Relaxed point defects in TePr2O2 (I4/mmm)

Each is one defect in a periodic cell, named by the atoms that it adds and removes. Nearby atoms may have rearranged, and its site needn't be the most stable one. Unless it was free, the lattice is the bulk crystal's, which may come from another functional.

One O vacancy (O23Pr24Te12, charge +1, atomic moments summing to 0.4 μB), relaxed in r2SCAN:
59
Lattice="8.1946 -8.1946 0 10.2433 2.0487 -6.5316 10.2433 2.0487 6.5316" pbc="T T T"
Te 18.438 -6.122 -6.486
Te 14.342 -2.049 -6.525
Pr 16.298 -4.1 -4.517
Pr 12.289 0 -4.439
O 16.45 -6.088 -3.268
O 14.328 -4.098 -3.285
O 12.292 -2.053 -3.271
O 16.441 -2.104 -3.266
O 20.431 -2.11 -3.27
O 8.199 -2.048 -3.264
O 6.161 0.014 -3.263
O 14.341 -0.002 -3.263
O 12.241 2.102 -3.267
O 10.247 -0.014 -3.245
O 18.436 0.007 -3.244
Pr 10.245 -6.152 -2.092
Pr 14.347 -6.137 -2.095
Pr 10.247 -2.07 -2.077
Pr 14.346 -2.056 -2.094
Pr 22.532 -2.06 -2.096
Pr 6.15 -2.046 -2.09
Pr 14.339 2.054 -2.094
Pr 18.439 2.067 -2.077
Pr 18.439 -1.959 -2.016
Pr 10.248 1.95 -2.011
Te 20.457 -4.104 -0.052
Te 8.201 -4.13 0.048
Te 12.302 -4.104 0.001
Te 16.422 -4.097 -0.05
Te 24.573 -4.091 -0.001
Te 4.1 -0.003 0.004
Te 8.196 -0.01 0.002
Te 12.295 -0.007 -0.008
Te 16.391 0.005 -0.005
Te 20.484 0.006 0.001
Pr 10.341 -6.153 2.01
Pr 14.365 -6.15 2.074
Pr 6.151 -2.056 2.094
Pr 10.235 -2.06 2.093
Pr 14.34 -2.053 2.089
Pr 18.434 -2.05 2.09
Pr 22.514 -2.05 2.073
Pr 10.249 2.045 2.091
Pr 14.344 2.048 2.088
Pr 18.449 2.053 2.093
O 12.307 -6.15 3.247
O 16.396 -6.143 3.27
O 14.345 -4.101 3.257
O 18.44 -4.098 3.261
O 22.537 -4.097 3.256
O 12.28 -2.067 3.269
O 20.482 -2.055 3.268
O 16.389 -2.047 3.269
O 6.152 0 3.261
O 10.244 -0.005 3.265
O 14.343 -0.002 3.261
O 12.294 2.044 3.269
Pr 16.392 -4.093 4.44
Pr 12.292 -0.005 4.441

One Pr vacancy (O24Pr23Te12, charge -3), relaxed in r2SCAN:
59
Lattice="8.1946 -8.1946 0 10.2433 2.0487 -6.5316 10.2433 2.0487 6.5316" pbc="T T T"
Pr 16.43 -4.14 -4.398
Pr 12.254 0.035 -4.4
O 16.213 -6.151 -3.414
O 18.443 -3.919 -3.414
O 10.243 -0.178 -3.41
O 12.478 2.051 -3.423
O 12.311 -6.148 -3.258
O 10.244 -4.085 -3.254
O 18.437 -0.019 -3.252
O 16.372 2.046 -3.256
O 14.328 -4.079 -3.222
O 12.315 -2.066 -3.229
O 16.368 -2.037 -3.227
O 14.353 -0.025 -3.22
Pr 14.413 -6.152 -2.086
Pr 10.249 -6.144 -2.111
Pr 18.443 -2.122 -2.087
Pr 22.533 -2.052 -2.062
Pr 6.151 -2.047 -2.064
Pr 10.24 -1.98 -2.088
Pr 18.435 2.044 -2.11
Pr 14.27 2.051 -2.086
Pr 14.341 -2.052 -2.046
Te 4.102 -4.097 0.003
Te 8.185 -4.1 -0.039
Te 12.267 -4.129 0.033
Te 24.58 -4.084 -0.036
Te 4.096 -0.013 -0.037
Te 16.42 0.03 0.034
Te 20.508 -0.001 -0.039
Te 16.315 -4.028 0.066
Te 20.55 -4.036 0.062
Te 8.127 -0.069 0.064
Te 12.367 -0.075 0.067
Pr 10.243 2.045 1.978
Pr 10.203 -6.188 2.116
Pr 14.318 -6.15 2.091
Pr 6.128 -2.068 2.12
Pr 10.243 -2.072 2.09
Pr 14.34 -2.052 2.089
Pr 18.439 -2.034 2.089
Pr 22.553 -2.037 2.117
Pr 14.362 2.047 2.09
Pr 18.479 2.086 2.122
O 16.4 -6.153 3.227
O 18.442 -4.113 3.222
O 10.241 0.01 3.222
O 12.28 2.049 3.226
O 12.312 -6.118 3.293
O 10.276 -4.077 3.285
O 14.346 -4.098 3.274
O 16.388 -2.057 3.281
O 12.293 -2.045 3.282
O 14.338 -0.003 3.273
O 18.41 -0.025 3.283
O 16.369 2.017 3.292
Pr 16.402 -4.111 4.428
Pr 12.281 0.012 4.427
Te 10.24 2.048 6.464

One interstitial O atom (O25Pr24Te12, charge -2), relaxed in r2SCAN:
61
Lattice="8.1946 -8.1946 0 10.2433 2.0487 -6.5316 10.2433 2.0487 6.5316" pbc="T T T"
Pr 16.386 -4.112 -4.447
Pr 12.283 -0.018 -4.449
O 10.238 -4.112 -3.256
O 14.342 -4.11 -3.257
O 18.442 -4.099 -3.261
O 22.531 -4.116 -3.268
O 12.291 -2.06 -3.265
O 16.383 -2.07 -3.269
O 18.437 -0.059 -3.29
O 14.325 -0.02 -3.268
O 12.299 2.038 -3.268
O 16.386 -6.107 -3.24
O 10.285 -0.014 -3.237
Pr 10.243 -6.157 -2.082
Pr 14.335 -6.155 -2.083
Pr 6.138 -2.067 -2.08
Pr 10.244 -2.063 -2.086
Pr 14.336 -2.063 -2.079
Pr 18.439 -2.056 -2.084
Pr 22.535 -2.064 -2.081
Pr 10.246 2.043 -2.083
Pr 14.34 2.035 -2.086
Pr 18.435 2.04 -2.115
Te 8.386 -8.003 0
Te 16.384 -4.157 0
Te 20.407 -4.195 -0.001
Te 8.202 -4.054 0
Te 12.29 -4.111 0
Te 4.179 -4.043 0
Te 24.388 -3.919 0
Te 16.183 -0.211 -0.001
Te 20.702 -0.238 -0.002
Te 4.135 -0.008 -0.001
Te 8.185 -0.009 -0.001
Te 12.237 -0.027 -0.001
O 18.473 1.995 -0.001
Pr 10.244 -6.158 2.078
Pr 14.335 -6.157 2.082
Pr 6.137 -2.069 2.082
Pr 10.244 -2.066 2.085
Pr 14.336 -2.064 2.081
Pr 18.438 -2.057 2.082
Pr 22.533 -2.066 2.08
Pr 10.246 2.04 2.079
Pr 14.339 2.033 2.084
Pr 18.431 2.038 2.114
O 16.386 -6.106 3.238
O 6.094 -0.012 3.232
O 10.289 -0.013 3.234
O 10.24 -4.112 3.255
O 14.344 -4.11 3.257
O 18.443 -4.099 3.258
O 22.531 -4.117 3.267
O 12.291 -2.06 3.265
O 16.382 -2.071 3.27
O 18.436 -0.059 3.29
O 14.327 -0.019 3.268
O 12.298 2.038 3.265
O 16.333 2.035 3.3
Pr 16.388 -4.112 4.447
Pr 12.285 -0.015 4.449

One interstitial O atom (O25Pr24Te12, charge -1, atomic moments summing to 0.6 μB), loosely relaxed in r2SCAN:
61
Lattice="8.1946 -8.1946 0 10.2433 2.0487 -6.5316 10.2433 2.0487 6.5316" pbc="T T T"
Pr 16.384 -4.1 -4.446
Pr 12.282 0.005 -4.441
O 16.381 -6.106 -3.25
O 14.336 -4.106 -3.255
O 18.432 -4.093 -3.257
O 22.529 -4.112 -3.272
O 12.276 -2.051 -3.27
O 16.372 -2.056 -3.277
O 10.244 0 -3.264
O 14.321 -0.011 -3.271
O 18.423 -0.02 -3.263
O 16.337 2.041 -3.289
O 12.285 2.051 -3.262
Pr 10.233 -6.15 -2.086
Pr 14.334 -6.154 -2.08
Pr 18.427 -6.147 -2.082
Pr 6.132 -2.05 -2.081
Pr 14.327 -2.051 -2.083
Pr 18.418 -2.053 -2.091
Pr 22.539 -2.068 -2.107
Pr 10.225 -2.043 -2.093
Pr 14.327 2.036 -2.088
Pr 18.415 2.058 -2.095
Te 8.335 -8.04 0.004
Te 16.4 -4.163 -0.002
Te 8.18 -4.052 0.002
Te 12.259 -4.093 0.001
Te 20.465 -4.081 0.003
Te 24.559 -4.089 0.001
Te 16.218 -0.169 0
Te 20.626 -0.148 0.003
Te 4.124 -0.01 0.005
Te 8.192 -0.007 -0.001
Te 12.229 0.01 -0.001
Te 24.558 -0.005 0.001
O 18.97 1.476 -0.001
Pr 10.232 -6.152 2.084
Pr 14.335 -6.157 2.079
Pr 6.133 -2.053 2.08
Pr 14.327 -2.054 2.082
Pr 18.415 -2.053 2.09
Pr 22.538 -2.069 2.105
Pr 10.226 -2.045 2.091
Pr 10.23 2.045 2.08
Pr 14.327 2.034 2.086
Pr 18.411 2.056 2.092
O 16.381 -6.105 3.249
O 10.231 -4.097 3.259
O 14.337 -4.106 3.254
O 18.435 -4.092 3.254
O 22.529 -4.11 3.268
O 12.276 -2.052 3.267
O 16.37 -2.057 3.276
O 20.473 -2.047 3.27
O 10.249 0 3.262
O 14.322 -0.011 3.268
O 18.423 -0.02 3.262
O 16.334 2.041 3.289
O 12.284 2.051 3.257
Pr 16.386 -4.099 4.444
Pr 12.283 0.006 4.438

One interstitial Te atom (O24Pr24Te13, charge -2), loosely relaxed in r2SCAN:
61
Lattice="8.1946 -8.1946 0 10.2433 2.0487 -6.5316 10.2433 2.0487 6.5316" pbc="T T T"
Pr 16.381 -4.198 -4.503
Pr 12.19 -0.009 -4.502
Pr 8.205 0.015 -4.175
O 16.386 -2.173 -3.52
O 14.214 -0.008 -3.516
O 14.316 -4.148 -3.327
O 18.448 -4.139 -3.308
O 12.243 -2.071 -3.329
O 12.249 2.061 -3.315
O 12.278 -6.108 -3.147
O 16.411 -6.095 -3.123
O 10.286 -4.114 -3.14
O 10.293 0.019 -3.122
O 8.317 -2.044 -2.939
O 6.145 0.12 -2.937
Pr 14.33 -2.063 -2.274
Pr 18.452 -2.058 -2.257
Pr 14.329 2.063 -2.255
Pr 10.24 -6.148 -1.96
Pr 14.346 -6.052 -1.951
Pr 18.483 -6.101 -2.017
Pr 22.49 -2.092 -2.032
Pr 10.341 -2.046 -1.952
Pr 6.147 -2.055 -1.938
Te 16.376 -0.008 -1.36
Te 24.555 -4.278 0.039
Te 12.356 -4.052 0.04
Te 20.486 -4.1 0.048
Te 16.401 -3.921 0.044
Te 24.478 -0.122 0.047
Te 12.458 0.029 0.047
Te 20.316 -0.034 0.043
Te 4.03 0.057 0.046
Te 20.435 4.046 0.049
Te 8.247 -4.157 0.06
Te 8.302 0.11 0.058
Te 16.388 0.001 1.436
Pr 10.243 -6.147 2.039
Pr 14.355 -6.051 2.026
Pr 6.141 -2.047 2.016
Pr 10.339 -2.036 2.027
Pr 18.478 -6.11 2.109
Pr 22.488 -2.096 2.095
Pr 14.336 -2.06 2.333
Pr 18.45 -2.07 2.337
Pr 14.323 2.055 2.334
O 8.318 -2.045 3.024
O 6.14 0.124 3.021
O 12.28 -6.108 3.216
O 16.411 -6.105 3.213
O 10.284 -4.109 3.206
O 10.285 0.02 3.213
O 14.316 -4.143 3.397
O 18.447 -4.143 3.392
O 12.246 -2.073 3.397
O 12.247 2.057 3.401
O 16.392 -2.179 3.588
O 14.213 -0.006 3.584
Pr 8.195 0.007 4.279
Pr 16.372 -4.197 4.585
Pr 12.192 -0.016 4.583

One interstitial Pr atom (O24Pr25Te12, charge +3), loosely relaxed in r2SCAN:
61
Lattice="8.1946 -8.1946 0 10.2433 2.0487 -6.5316 10.2433 2.0487 6.5316" pbc="T T T"
Pr 16.403 -4.088 -4.462
Pr 12.306 0.01 -4.458
Pr 8.425 0.223 -4.452
Pr 16.383 -0.006 -4.335
O 14.338 -4.129 -3.284
O 18.453 -4.11 -3.274
O 22.514 -4.094 -3.269
O 12.266 -2.053 -3.288
O 16.384 -2.096 -3.302
O 14.296 -0.012 -3.295
O 12.282 2.06 -3.279
O 12.26 -6.116 -3.197
O 16.433 -6.106 -3.212
O 10.277 -4.129 -3.194
O 10.286 0.038 -3.203
Pr 14.357 -6.144 -2.091
Pr 14.308 -2.088 -2.121
Pr 18.458 -2.077 -2.12
Pr 10.251 -2.037 -2.087
Pr 14.314 2.066 -2.12
Pr 18.461 2.079 -2.114
Pr 10.243 -6.148 -1.95
Pr 18.492 -6.094 -2.024
Pr 22.476 -2.104 -2.024
Pr 6.177 -2.018 -1.489
Te 16.378 0.004 -0.699
Te 8.22 -8.171 -0.007
Te 8.184 -4.08 -0.002
Te 12.265 -4.133 -0.006
Te 16.383 -4.07 0.042
Te 20.486 -4.102 -0.01
Te 24.575 -4.147 0.044
Te 4.109 -0.016 -0.003
Te 8.199 0.013 -0.001
Te 12.321 -0.004 0.035
Te 20.45 -0.005 0.045
Pr 10.242 -6.152 2.08
Pr 14.321 -6.168 2.074
Pr 14.099 -2.283 2.068
Pr 18.654 -2.273 2.091
Pr 10.221 -2.065 2.078
Pr 22.552 -2.034 2.098
Pr 16.383 -0.005 2.119
Pr 10.217 2.023 2.106
Pr 14.114 2.263 2.092
O 16.38 -2.038 3.141
O 14.344 -0.007 3.129
O 8.228 -2.048 3.241
O 6.143 0.038 3.234
O 18.413 0.002 3.176
O 16.393 2.02 3.183
O 16.384 -6.122 3.258
O 10.248 -4.119 3.252
O 14.29 -4.147 3.317
O 18.465 -4.133 3.338
O 12.24 -2.097 3.327
O 10.264 -0.003 3.254
O 12.251 2.073 3.34
Pr 16.364 -4.093 4.438
Pr 12.291 -0.02 4.441
Te 14.339 -2.058 6.513

One interstitial Pr atom (O24Pr25Te12, charge +2, atomic moments summing to 0.6 μB), loosely relaxed in r2SCAN:
61
Lattice="8.1946 -8.1946 0 10.2433 2.0487 -6.5316 10.2433 2.0487 6.5316" pbc="T T T"
Pr 16.4 -4.083 -4.466
Pr 12.306 0.009 -4.462
Pr 8.417 0.217 -4.45
O 14.339 -4.127 -3.276
O 18.45 -4.109 -3.271
O 22.516 -4.093 -3.272
O 16.385 -2.096 -3.318
O 12.266 -2.05 -3.279
O 14.294 -0.009 -3.315
O 12.281 2.06 -3.277
O 12.259 -6.115 -3.203
O 16.433 -6.103 -3.217
O 10.279 -4.131 -3.198
O 10.285 0.041 -3.208
Pr 14.357 -6.147 -2.085
Pr 14.324 -2.069 -2.131
Pr 18.445 -2.062 -2.135
Pr 10.246 -2.035 -2.085
Pr 14.327 2.056 -2.135
Pr 18.447 2.063 -2.129
Pr 18.488 -6.095 -2.021
Pr 22.481 -2.104 -2.024
Pr 10.242 -6.148 -1.946
Pr 6.155 -2.038 -1.387
Te 16.383 -0.004 -0.67
Te 24.576 -4.151 0.032
Te 8.217 -4.117 0.001
Te 12.287 -4.11 -0.011
Te 16.389 -4.058 0.029
Te 20.483 -4.1 0.006
Te 4.069 0.014 -0.002
Te 8.237 0.044 -0.006
Te 12.327 -0.004 0.027
Te 20.445 -0.007 0.03
Te 24.546 -0.047 -0.013
Pr 10.239 -6.151 2.078
Pr 14.323 -6.169 2.066
Pr 14.112 -2.272 2.074
Pr 18.65 -2.267 2.092
Pr 6.142 -2.054 2.117
Pr 10.221 -2.066 2.071
Pr 22.558 -2.027 2.098
Pr 10.213 2.018 2.101
Pr 14.121 2.256 2.093
Pr 16.389 -0.001 2.2
O 16.382 -2.064 3.166
O 8.232 -2.048 3.219
O 6.143 0.04 3.214
O 14.319 -0.006 3.154
O 18.451 -0.001 3.175
O 16.39 2.053 3.193
O 16.383 -6.124 3.258
O 10.249 -4.116 3.254
O 14.291 -4.147 3.313
O 18.465 -4.135 3.331
O 12.242 -2.098 3.322
O 10.264 -0.005 3.254
O 12.25 2.072 3.335
Pr 16.365 -4.097 4.443
Pr 12.287 -0.021 4.445
Te 18.435 -6.143 6.518

O in place of one Pr atom (O25Pr23Te12, charge -1), loosely relaxed in r2SCAN:
60
Lattice="8.1946 -8.1946 0 10.2433 2.0487 -6.5316 10.2433 2.0487 6.5316" pbc="T T T"
Te 14.392 -2.104 -6.484
O 10.234 1.066 -4.473
Pr 12.352 -4.027 -4.421
Pr 12.407 0.061 -4.389
Pr 16.365 -0.097 -4.31
Pr 20.497 -4.159 -4.197
Pr 16.437 -4.229 -4.136
O 10.239 0.013 -3.385
O 10.261 -3.999 -3.289
O 12.608 2.024 -3.292
O 16.395 2.017 -3.256
O 16.095 -6.228 -3.203
O 18.478 -3.907 -3.237
O 8.165 -2.043 -3.226
O 12.32 -2.005 -3.215
O 18.448 -0.041 -3.189
O 14.265 -4.085 -3.114
O 22.624 -4.068 -3.098
O 16.371 -2.077 -3.093
O 20.557 -2.009 -3.121
O 14.406 -0.052 -3.113
Pr 10.284 -6.065 -2.202
Pr 6.069 -2.067 -2.094
Pr 10.264 -1.96 -2.132
Pr 18.421 2.027 -2.119
Pr 14.259 -6.172 -2
Pr 14.325 -2.063 -1.951
Pr 18.469 -2.095 -1.967
Pr 22.576 -2.023 -1.981
Pr 14.358 2.026 -1.963
Te 8.215 -7.101 0.003
Te 24.732 -4.16 0.006
Te 8.183 -3.999 -0.008
Te 4.037 -0.045 0.006
Te 20.519 0.262 -0.013
Te 16.292 -4.222 0.074
Te 12.184 -4.101 0.063
Te 20.597 -3.924 0.091
Te 8.154 -0.565 0.054
Te 16.405 -0.064 0.08
Te 12.307 -0.024 0.077
Pr 18.454 -6.124 2.002
Pr 14.295 -2.052 2.048
Pr 14.278 -6.161 2.135
Pr 18.435 -1.983 2.066
Pr 14.314 2.05 2.066
Pr 18.319 2.09 2.145
Pr 10.282 -2.083 2.191
O 16.398 -6.161 3.218
O 14.303 -4.091 3.243
O 18.445 -4.054 3.167
O 22.548 -4.073 3.209
O 16.361 -2.03 3.219
O 14.29 -0.01 3.239
O 12.321 -2.033 3.337
O 10.248 0.043 3.275
O 16.256 1.998 3.334
O 12.266 2.081 3.258
Pr 16.355 -4.073 4.321
Pr 12.308 0.019 4.428

O in place of one Pr atom (O25Pr23Te12, charge -3), loosely relaxed in r2SCAN:
60
Lattice="8.1946 -8.1946 0 10.2433 2.0487 -6.5316 10.2433 2.0487 6.5316" pbc="T T T"
Te 14.431 -2.189 -6.465
Pr 20.49 -4.156 -4.379
Pr 12.289 0.002 -4.38
Pr 16.43 -4.249 -4.26
Pr 12.408 -4.122 -4.319
Pr 8.232 0.143 -4.277
O 18.5 -3.933 -3.373
O 10.296 -0.182 -3.38
O 12.495 2.027 -3.402
O 10.31 -4.079 -3.217
O 22.619 -4.086 -3.195
O 12.374 -2.082 -3.184
O 16.413 -2.058 -3.164
O 8.209 -2.049 -3.198
O 14.394 -0.052 -3.205
O 18.492 -0.05 -3.236
O 16.417 2.025 -3.249
O 12.337 -6.151 -3.133
O 16.373 -6.152 -3.053
O 14.371 -4.083 -3.059
O 6.166 -0.036 -3.071
Pr 10.274 -6.134 -2.058
Pr 18.496 -2.14 -2.061
Pr 10.291 -1.971 -2.056
Pr 22.562 -2.02 -2.057
Pr 14.287 2.003 -2.071
Pr 18.51 2.02 -2.127
Pr 6.209 -2.073 -1.992
Pr 14.391 -2.04 -1.974
Pr 14.445 -6.156 -1.939
Te 24.631 -4.118 -0.526
Te 8.274 -4.094 -0.009
Te 28.594 -4.084 -0.013
Te 4.071 -0.084 0.018
Te 20.569 -0.002 -0.032
Te 12.345 -4.16 0.103
Te 16.422 -3.956 0.117
Te 20.694 -4.039 0.12
Te 8.144 -0.079 0.127
Te 12.409 -0.09 0.091
Te 16.468 0.137 0.105
O 24.922 -4.113 1.416
Pr 10.315 2.054 1.982
Pr 14.37 -6.161 2.114
Pr 10.291 -2.082 2.09
Pr 14.402 -2.037 2.116
Pr 18.511 -1.993 2.121
Pr 6.178 -2.108 2.155
Pr 14.46 2.084 2.19
O 16.469 -6.151 3.207
O 18.516 -4.098 3.225
O 10.309 0.008 3.22
O 10.321 -4.084 3.296
O 14.398 -4.093 3.276
O 12.345 -2.033 3.291
O 16.454 -2.034 3.296
O 14.391 -0.001 3.324
O 12.333 2.052 3.27
Pr 16.478 -4.096 4.414
Pr 12.325 0.013 4.442

O in place of one Pr atom (O25Pr23Te12, charge -5), loosely relaxed in r2SCAN:
60
Lattice="8.1946 -8.1946 0 10.2433 2.0487 -6.5316 10.2433 2.0487 6.5316" pbc="T T T"
Pr 16.428 -4.134 -4.439
Pr 12.258 0.035 -4.442
O 16.212 -6.149 -3.468
O 18.444 -3.915 -3.465
O 10.244 -0.178 -3.464
O 12.48 2.054 -3.474
O 12.333 -6.131 -3.281
O 10.258 -4.059 -3.276
O 14.339 -4.08 -3.254
O 12.312 -2.052 -3.259
O 16.373 -2.045 -3.257
O 14.344 -0.019 -3.251
O 18.424 -0.038 -3.273
O 16.35 2.036 -3.277
Pr 10.248 -6.141 -2.151
Pr 14.437 -6.145 -2.11
Pr 18.44 -2.142 -2.109
Pr 6.149 -2.045 -2.085
Pr 10.244 -1.952 -2.111
Pr 14.342 -2.049 -2.062
Pr 22.534 -2.049 -2.087
Pr 14.246 2.048 -2.108
Pr 18.435 2.048 -2.146
O 10.22 2.022 -0.182
Te 8.183 -4.133 -0.074
Te 24.614 -4.08 -0.068
Te 4.064 -0.018 -0.073
Te 20.501 0.035 -0.073
Te 12.212 -4.18 -0.005
Te 16.192 -3.893 0.029
Te 20.687 -3.891 0.024
Te 7.985 -0.217 0.03
Te 12.487 -0.206 0.028
Te 16.476 0.091 -0.003
Pr 10.242 2.047 1.845
Pr 10.209 -6.181 2.072
Pr 14.319 -6.153 2.064
Pr 6.125 -2.07 2.094
Pr 10.236 -2.067 2.064
Pr 14.34 -2.048 2.062
Pr 18.444 -2.031 2.065
Pr 22.557 -2.028 2.092
Pr 14.361 2.054 2.065
Pr 18.475 2.083 2.079
O 16.322 -6.156 3.228
O 14.339 -4.098 3.248
O 18.446 -4.031 3.222
O 10.235 -0.064 3.222
O 14.343 0.003 3.249
O 12.358 2.056 3.227
O 12.308 -6.119 3.266
O 10.273 -4.081 3.258
O 12.29 -2.048 3.256
O 16.391 -2.048 3.256
O 18.413 -0.015 3.259
O 16.374 2.023 3.265
Pr 16.414 -4.119 4.381
Pr 12.27 0.026 4.381
Te 10.241 2.044 6.426
Te 14.345 -2.044 6.505

O in place of one Pr atom (O25Pr23Te12, charge -4, atomic moments summing to 0.5 μB), relaxed in r2SCAN:
60
Lattice="8.1946 -8.1946 0 10.2433 2.0487 -6.5316 10.2433 2.0487 6.5316" pbc="T T T"
Pr 16.445 -4.124 -4.433
Pr 12.268 0.052 -4.435
O 16.23 -6.138 -3.453
O 12.487 2.066 -3.453
O 18.456 -3.909 -3.445
O 10.257 -0.166 -3.446
O 12.337 -6.122 -3.296
O 14.345 -4.063 -3.265
O 12.332 -2.05 -3.277
O 16.385 -2.024 -3.273
O 14.365 -0.003 -3.266
Pr 10.277 -6.118 -2.131
Pr 14.43 -6.135 -2.126
Pr 18.448 -2.109 -2.123
Pr 6.156 -2.042 -2.113
Pr 10.256 -1.975 -2.131
Pr 14.357 -2.03 -2.084
Pr 22.548 -2.04 -2.101
Pr 14.287 2.062 -2.128
Pr 18.454 2.061 -2.147
Te 8.205 -4.126 -0.072
Te 24.59 -4.045 -0.075
Te 4.095 0.007 -0.066
Te 20.528 0.001 -0.073
Te 12.252 -4.133 -0.004
Te 20.567 -4.021 0.023
Te 16.225 -3.884 0.021
Te 8.045 -0.217 -0.025
Te 12.45 -0.141 0.026
Te 16.474 0.11 -0.007
O 9.378 1.349 0.099
Pr 18.478 -6.111 1.952
Pr 14.348 -2.037 2.048
Pr 10.219 -6.173 2.08
Pr 14.347 -6.135 2.053
Pr 6.145 -2.051 2.073
Pr 10.255 -2.055 2.057
Pr 18.451 -2.021 2.053
Pr 22.573 -2.02 2.075
Pr 14.379 2.062 2.059
Pr 18.495 2.098 2.083
O 16.4 -6.135 3.209
O 14.355 -4.086 3.238
O 18.459 -4.034 3.234
O 8.211 -2.058 3.248
O 16.396 -2.048 3.237
O 20.514 -2.019 3.233
O 6.145 0.019 3.239
O 10.259 0.007 3.199
O 14.345 0.008 3.234
O 18.428 -0.017 3.232
O 16.382 2.036 3.244
O 12.367 2.065 3.247
O 12.332 -6.105 3.252
O 10.287 -4.068 3.252
O 12.304 -2.037 3.251
Pr 16.417 -4.089 4.396
Pr 12.302 0.026 4.4
Te 10.242 2.032 6.436
Te 14.357 -2.03 6.495

Te in place of one Pr atom (O24Pr23Te13, charge +1), relaxed in r2SCAN:
60
Lattice="8.1946 -8.1946 0 10.2433 2.0487 -6.5316 10.2433 2.0487 6.5316" pbc="T T T"
Te 14.346 -2.046 -6.512
Te 10.239 2.046 -6.518
Pr 16.345 -4.051 -4.511
Pr 12.337 -0.048 -4.513
O 14.368 -4.127 -3.266
O 22.491 -4.143 -3.265
O 16.415 -2.078 -3.269
O 20.446 -2.093 -3.276
O 8.237 -2.003 -3.272
O 12.266 -2.019 -3.269
O 6.189 0.046 -3.264
O 14.312 0.027 -3.265
O 12.31 -6.15 -3.221
O 16.595 -6.141 -3.248
O 18.438 -4.298 -3.248
O 10.239 -4.078 -3.217
O 18.44 -0.022 -3.218
O 10.245 0.203 -3.248
O 12.089 2.045 -3.246
O 16.372 2.052 -3.22
Te 10.244 2.049 -2.424
Pr 10.225 -6.163 -2.097
Pr 22.517 -2.064 -2.081
Pr 6.164 -2.03 -2.079
Pr 14.343 -2.048 -2.072
Pr 18.458 2.066 -2.097
Pr 14.357 -6.137 -2.04
Pr 18.435 -2.068 -2.044
Pr 10.248 -2.029 -2.045
Pr 14.324 2.043 -2.042
Te 8.197 -4.121 0.015
Te 12.274 -4.122 -0.011
Te 24.61 -4.098 0.033
Te 16.324 -4.027 0.021
Te 20.556 -4.036 0.032
Te 8.124 -0.068 0.04
Te 12.359 -0.072 0.02
Te 4.069 -0.004 0.028
Te 16.414 0.026 -0.012
Te 20.491 0.029 0.021
Pr 10.282 -6.113 2.014
Pr 10.242 2.047 1.987
Pr 18.4 2.013 2.016
Pr 14.341 -6.156 2.095
Pr 22.516 -2.069 2.108
Pr 6.163 -2.029 2.111
Pr 10.234 -2.049 2.092
Pr 14.342 -2.05 2.102
Pr 18.447 -2.05 2.091
Pr 14.339 2.057 2.096
O 16.399 -6.149 3.233
O 18.44 -4.107 3.225
O 10.243 0.009 3.225
O 12.28 2.05 3.231
O 14.324 -4.115 3.28
O 12.276 -2.065 3.286
O 16.407 -2.031 3.287
O 14.358 0.018 3.28
Pr 16.402 -4.109 4.413
Pr 12.28 0.013 4.414

Te in place of one Pr atom (O24Pr23Te13, charge -1), relaxed in r2SCAN:
60
Lattice="8.1946 -8.1946 0 10.2433 2.0487 -6.5316 10.2433 2.0487 6.5316" pbc="T T T"
Te 14.346 -2.048 -6.504
Pr 12.343 -0.049 -4.454
Pr 16.348 -4.052 -4.445
O 16.268 -6.149 -3.272
O 18.433 -3.969 -3.267
O 8.188 -2.051 -3.257
O 20.497 -2.043 -3.256
O 10.246 -0.113 -3.273
O 12.413 2.039 -3.277
O 12.298 -6.158 -3.242
O 10.233 -4.093 -3.237
O 14.333 -4.096 -3.234
O 22.536 -4.092 -3.246
O 12.296 -2.057 -3.243
O 16.384 -2.038 -3.24
O 6.14 -0.009 -3.247
O 14.35 -0.007 -3.235
O 18.449 -0.004 -3.237
O 16.384 2.061 -3.242
Te 10.238 2.039 -2.852
Pr 10.213 -6.176 -2.12
Pr 22.531 -2.05 -2.058
Pr 6.149 -2.047 -2.058
Pr 18.47 2.081 -2.12
Pr 14.327 -6.152 -2.028
Pr 10.239 -2.06 -2.034
Pr 14.341 -2.049 -2.044
Pr 18.445 -2.034 -2.032
Pr 14.352 2.054 -2.032
Te 8.188 -4.132 -0.005
Te 12.249 -4.148 0.017
Te 24.608 -4.081 0.013
Te 16.287 -3.993 0.043
Te 20.569 -4.017 0.038
Te 8.104 -0.089 0.045
Te 12.395 -0.106 0.042
Te 4.062 -0.013 0.007
Te 20.505 0.025 0.005
Te 16.437 0.051 0.017
Pr 10.242 2.048 1.93
Pr 10.274 -6.113 2.076
Pr 14.333 -6.144 2.085
Pr 10.247 -2.054 2.081
Pr 14.338 -2.051 2.109
Pr 22.525 -2.064 2.113
Pr 6.158 -2.037 2.114
Pr 18.434 -2.046 2.082
Pr 14.344 2.043 2.084
Pr 18.396 2.01 2.068
O 16.403 -6.144 3.191
O 18.435 -4.113 3.186
O 10.246 0.015 3.185
O 12.275 2.047 3.191
O 14.335 -4.108 3.288
O 12.283 -2.053 3.294
O 16.398 -2.045 3.292
O 14.345 0.007 3.286
Pr 16.415 -4.122 4.407
Pr 12.266 0.027 4.406
Te 10.245 2.046 6.373
